Relaxed surfaces of MgMo6Se8 (P-1)

Miller indices refer to the conventional cell with roughly a = 6.8 Å, b = 6.9 Å, c = 13.7 Å, alpha = 90.8°, beta = 94.3°, gamma = 94.5°. A slab's termination, or an adsorbate's site, needn't be the most stable one. Unless it was free, the lattice is the bulk crystal's, which may come from another functional.

A (100) slab (4 Mg, 24 Mo and 32 Se atoms), relaxed in r2SCAN:
60
Lattice="6.8344 0 0 -0.242 13.6682 0 0 0 26.3947" pbc="T T F"
Se 1.248 5.823 7.251
Se 1.09 12.707 7.254
Se 4.739 4.798 7.654
Se 4.446 11.62 7.824
Mo 6.009 0.044 8.023
Mo 5.912 6.983 8.064
Se 0.444 2.277 8.169
Se 0.349 9.153 8.249
Mg 2.634 3.639 8.453
Se 3.903 1.288 8.843
Se 3.785 8.164 8.895
Mo -0.059 4.775 9.224
Mo -0.179 11.626 9.221
Mo 1.431 0.219 9.503
Mo 1.275 7.069 9.521
Mo 4.575 5.953 10.063
Mo 4.429 12.734 10.096
Mo 6.037 1.366 10.367
Mo 5.915 8.253 10.362
Se 2.101 4.857 10.729
Se 1.955 11.682 10.707
Se 5.486 3.844 11.271
Se 5.399 10.712 11.359
Mo -0.062 6.022 11.593
Mo -0.157 12.887 11.622
Se 1.392 1.399 11.778
Se 1.156 8.233 11.853
Se 4.661 0.339 12.292
Se 4.515 7.226 12.303
Mg 3.192 9.758 12.306
Mg 1.936 2.652 14.089
Se 0.612 5.184 14.091
Se 0.467 12.071 14.102
Se 3.971 4.177 14.542
Se 3.735 11.012 14.617
Mo 5.19 6.389 14.802
Mo 5.043 13.191 14.773
Se 6.562 1.698 15.035
Se 6.476 8.566 15.123
Se 3.173 0.728 15.688
Se 3.026 7.553 15.666
Mo 6.047 4.158 16.032
Mo 5.925 11.045 16.028
Mo 0.553 6.457 16.332
Mo 0.457 13.344 16.299
Mo 3.853 5.342 16.874
Mo 3.696 12.191 16.891
Mo 5.306 0.785 17.174
Mo 5.187 7.636 17.171
Se 1.342 4.246 17.5
Se 1.224 11.122 17.552
Mg 2.493 8.771 17.942
Se 4.779 3.257 18.146
Se 4.683 10.134 18.226
Mo 6.05 5.427 18.331
Mo 5.953 12.366 18.372
Se 0.681 0.791 18.571
Se 0.389 7.612 18.741
Se 3.88 6.587 19.144
Se 3.795 13.371 19.141

A (010) slab (4 Mg, 24 Mo and 32 Se atoms), relaxed in r2SCAN:
60
Lattice="6.8488 0 0 1.2293 13.6149 0 0 0 26.9345" pbc="T T F"
Se 3.186 12.127 7.443
Se 2.383 5.297 7.465
Se 1.102 1.82 7.908
Se 1.5 8.838 8.157
Mo 3.225 0.496 8.281
Mo 3.545 7.401 8.286
Se 5.761 6.085 8.365
Se 6.548 12.747 8.501
Mg 6.784 3.816 8.914
Se 4.477 2.564 9.107
Se 4.925 9.374 9.098
Mo 2.172 13.355 9.431
Mo 1.417 6.613 9.48
Mo 3.614 5.133 9.691
Mo 4.402 11.944 9.74
Mo 2.237 1.857 10.339
Mo 2.711 8.728 10.378
Mo 4.471 0.424 10.637
Mo 4.907 7.283 10.605
Se 1.433 4.392 10.949
Se 2.114 11.292 10.866
Se 0.103 1.044 11.547
Se 7.397 7.899 11.638
Mo 2.698 6.46 11.838
Se 4.871 5.058 11.894
Mo 3.427 13.26 11.87
Se 5.569 11.888 12.05
Se 3.479 1.782 12.62
Se 3.935 8.587 12.627
Mg 7.571 10.372 12.823
Mg 5.163 3.805 14.111
Se 1.95 5.59 14.308
Se 2.406 12.395 14.314
Se 0.316 2.289 14.884
Se 1.014 9.119 15.04
Mo 2.458 0.917 15.064
Mo 3.187 7.717 15.096
Se 5.337 6.278 15.296
Se 5.782 13.133 15.387
Se 4.453 9.786 15.986
Se 3.772 2.885 16.069
Mo 0.185 0.138 16.297
Mo 0.978 6.894 16.33
Mo 3.174 5.449 16.557
Mo 3.648 12.32 16.595
Mo 1.484 2.233 17.195
Mo 2.271 9.044 17.243
Mo 3.713 0.822 17.504
Mo 4.468 7.564 17.455
Se 0.96 4.803 17.836
Se 1.409 11.613 17.828
Mg 5.95 10.362 18.02
Se 6.186 1.43 18.433
Mo 2.34 6.776 18.649
Se 6.973 8.092 18.569
Mo 1.431 0.067 18.653
Se 4.385 5.339 18.777
Se 4.784 12.358 19.026
Se 2.699 2.05 19.491
Se 3.502 8.88 19.47

A (001) slab (2 Mg, 12 Mo and 16 Se atoms), relaxed in r2SCAN with the first 11 atoms held:
30
Lattice="6.8344 0 0 0.7325 6.8095 0 0 0 27.2875" pbc="T T F"
Mo 1.931 4.986 11.236
Se 5.142 2.25 11.534
Se 4.399 5.73 12.241
Mo 6.525 4.235 12.413
Se 1.878 2.817 12.575
Se 0.954 6.435 13.137
Mg 2.397 0.654 14.063
Se 5.96 3.606 14.965
Se 4.472 0.371 15.556
Mo 7.274 5.717 15.678
Se 2.573 4.323 15.887
Se 6.17 3.05 8.08
Se 5.329 6.453 8.562
Mo 0.589 5.074 8.918
Se 2.745 3.736 9.01
Se 1.151 0.293 9.683
Mg 3.389 1.427 9.921
Mo 5.205 4.353 10.055
Mo 0.557 2.877 10.323
Mo 6.53 6.471 10.938
Se 1.107 0.936 16.543
Mo 5.041 4.98 16.934
Mo 0.448 3.5 17.156
Mo 5.674 0.305 17.801
Mo 1.781 5.634 18.021
Se 5.045 2.868 18.409
Se 4.264 6.269 19.052
Mo 6.411 4.86 19.227
Se 1.663 3.441 19.377
Se 0.056 0.102 20.026

A (10-2) slab (6 Mg, 36 Mo and 48 Se atoms), relaxed in r2SCAN:
90
Lattice="6.8344 0 0 -1.7069 18.3823 0 0 0 30.5895" pbc="T T F"
Se 0.474 3.082 7.317
Se -0.434 12.297 7.325
Se 3.991 2.768 8.411
Se 3.086 11.975 8.429
Mo 6.134 1.351 8.719
Mo 5.224 10.557 8.722
Se 0.546 9.16 9.006
Se -0.253 18.342 9.022
Mo 6.097 3.893 9.38
Mo 5.195 13.086 9.396
Mo 1.485 2.482 9.625
Mo 0.583 11.67 9.634
Se 4.012 8.808 10.089
Se 3.203 17.991 10.089
Se 1.366 5.023 10.289
Se 0.475 14.195 10.308
Mo 4.782 2.126 10.833
Mg 1.868 7.613 10.881
Mo 3.867 11.314 10.856
Mg 1.057 16.768 10.874
Mo 0.163 0.699 11.139
Mo -0.73 9.894 11.154
Se 4.73 4.631 11.388
Se 3.845 13.822 11.415
Mo 0.155 3.336 11.797
Mo -0.746 12.495 11.818
Se 1.4 11.017 12.032
Se 2.288 1.83 12.079
Se -0.246 7.543 12.355
Se -1.079 16.734 12.351
Se 5.727 1.64 13.208
Se 4.8 10.785 13.201
Se 3.179 7.341 13.455
Se 2.321 16.571 13.451
Mo 5.297 5.854 13.728
Mo 4.446 15.064 13.745
Se 0.735 4.614 14.084
Se -0.091 13.746 14.122
Mo 4.461 17.664 14.42
Mo 5.297 8.463 14.456
Mg 3.5 1.646 14.566
Mo 0.713 7.074 14.695
Mo -0.163 16.247 14.71
Se 4.004 4.203 15.172
Se 3.227 13.363 15.176
Se 1.41 0.369 15.413
Se 0.633 9.529 15.418
Mo 3.924 6.657 15.895
Mo 3.093 15.867 15.88
Mg 1.137 12.086 16.023
Mo 6.174 5.268 16.133
Mo 5.304 14.45 16.169
Se 3.901 9.118 16.506
Se 3.021 18.368 16.467
Mo -1.516 17.05 16.844
Mo -0.66 7.878 16.862
Se 1.458 6.391 17.134
Se 0.609 15.543 17.139
Se -0.163 2.947 17.388
Se -1.09 12.092 17.381
Se 4.883 6.189 18.235
Se 4.009 15.38 18.238
Se 2.349 11.902 18.51
Se 3.237 2.715 18.557
Mo 5.383 1.237 18.772
Mo 4.482 10.396 18.792
Se -0.093 9.101 19.202
Se -0.915 18.293 19.175
Mo 5.367 3.838 19.435
Mo 4.474 13.033 19.45
Mo 0.77 2.418 19.734
Mg 2.769 6.119 19.708
Mg 1.873 15.346 19.716
Mo -0.145 11.606 19.757
Se 3.271 8.709 20.301
Se 2.455 17.919 20.281
Se 0.625 4.924 20.5
Se -0.273 14.123 20.501
Mo 4.054 2.062 20.956
Mo 3.152 11.25 20.964
Mo 6.277 0.646 21.193
Mo 5.374 9.839 21.209
Se 4.091 4.572 21.583
Se 3.184 13.772 21.568
Mo 6.248 3.175 21.867
Mo 5.338 12.381 21.871
Se 1.551 1.757 22.16
Se 0.646 10.964 22.179
Se 5.071 1.435 23.265
Se 4.163 10.65 23.273
